Relaxed crystal structures

(C3H10N)(BF4) (P21/m), relaxed in r2SCAN+rVV10:
{"group": "P2_1/m", "cell": {"a": 5.296, "b": 8.326, "c": 7.337, "beta": 104.11}, "sites": [["C", "2e", 0.1861, 0.25, 0.0792], ["C", "4f", 0.0682, 0.6024, 0.7372], ["H", "2e", 0.0203, 0.25, 0.9579], ["H", "2e", 0.244, 0.25, 0.3655], ["H", "4f", 0.0578, -0.0014, 0.2683], ["H", "4f", 0.1425, 0.6095, 0.6119], ["H", "4f", 0.2279, 0.5975, 0.8625], ["H", "4f", 0.3027, 0.1426, 0.0794], ["B", "2e", 0.4774, 0.25, 0.7074], ["N", "2e", 0.0859, 0.25, 0.2518], ["F", "2e", 0.2049, 0.25, 0.6624], ["F", "2e", 0.5579, 0.25, 0.5368], ["F", "4f", 0.4268, 0.6128, 0.189]]}

Be11CP6 (R3), relaxed in r2SCAN+rVV10:
{"group": "R3", "cell": {"a": 9.275, "c": 8.607}, "sites": [["C", "3a", 0, 0, 0], ["P", "9b", 0.1431, 0.4283, -0.0121], ["P", "9b", 0.8536, 0.5685, 0.001], ["Be", "3a", 0, 0, 0.2232], ["Be", "3a", 0, 0, 0.7822], ["Be", "9b", 0.1582, 0.4493, 0.7328], ["Be", "9b", 0.8503, 0.5624, 0.252], ["Be", "9b", 0.1461, 0.4312, 0.2409]]}

Be11CAs6 (R3), relaxed in r2SCAN+rVV10:
{"group": "R3", "cell": {"a": 9.593, "c": 8.905}, "sites": [["C", "3a", 0, 0, 0], ["As", "9b", 0.1442, 0.4295, -0.0143], ["As", "9b", 0.8534, 0.5674, 0.0009], ["Be", "3a", 0, 0, 0.2125], ["Be", "3a", 0, 0, 0.7923], ["Be", "9b", 0.1625, 0.4546, 0.7281], ["Be", "9b", 0.8468, 0.5578, 0.2539], ["Be", "9b", 0.1461, 0.4314, 0.2389]]}

Be11CP6 (R3), relaxed in r2SCAN:
{"group": "R3", "cell": {"a": 9.289, "c": 8.619}, "sites": [["C", "3a", 0, 0, 0], ["P", "9b", 0.1429, 0.428, -0.0124], ["P", "9b", 0.8532, 0.5683, 0.001], ["Be", "3a", 0, 0, 0.2231], ["Be", "3a", 0, 0, 0.7826], ["Be", "9b", 0.1584, 0.4494, 0.7326], ["Be", "9b", 0.8505, 0.5626, 0.2518], ["Be", "9b", 0.1462, 0.4312, 0.2407]]}

Be11CP6 (R3), relaxed in r2SCAN+rVV10:
{"group": "R3", "cell": {"a": 9.373, "c": 8.561}, "sites": [["C", "3a", 0, 0, 0.01], ["P", "9b", 0.1413, 0.4286, -0.01], ["P", "9b", 0.8534, 0.5703, 0.009], ["Be", "3a", 0, 0, 0.2094], ["Be", "3a", 0, 0, 0.8041], ["Be", "9b", 0.1767, 0.4657, 0.7081], ["Be", "9b", 0.8586, 0.574, 0.7537], ["Be", "9b", 0.1509, 0.4355, 0.2467]]}

Be11CP6 (P1), relaxed in r2SCAN+rVV10:
{"group": "P1", "cell": {"a": 6.078, "b": 6.074, "c": 6.135, "alpha": 99.18, "beta": 99.75, "gamma": 99.9}, "sites": [["C", "1a", 0, 0, 0], ["P", "1a", 0.1393, 0.2746, 0.5384], ["P", "1a", 0.2765, 0.5614, 0.1055], ["P", "1a", 0.5629, 0.125, 0.2441], ["P", "1a", 0.8662, 0.7201, 0.4119], ["P", "1a", 0.7367, 0.4273, 0.8292], ["P", "1a", 0.452, 0.8478, 0.6965], ["Be", "1a", 0.2276, 0.2153, 0.207], ["Be", "1a", 0.8124, 0.794, 0.7565], ["Be", "1a", 0.901, 0.0232, 0.2701], ["Be", "1a", 0.039, 0.2488, 0.8608], ["Be", "1a", 0.2718, 0.9095, -0.0301], ["Be", "1a", 0.9693, 0.7006, 0.0761], ["Be", "1a", 0.7123, 0.1012, 0.9496], ["Be", "1a", 0.4142, 0.5166, 0.7909], ["Be", "1a", 0.5349, 0.8088, 0.3584], ["Be", "1a", 0.8104, 0.3858, 0.4959], ["Be", "1a", 0.1832, 0.602, 0.444]]}
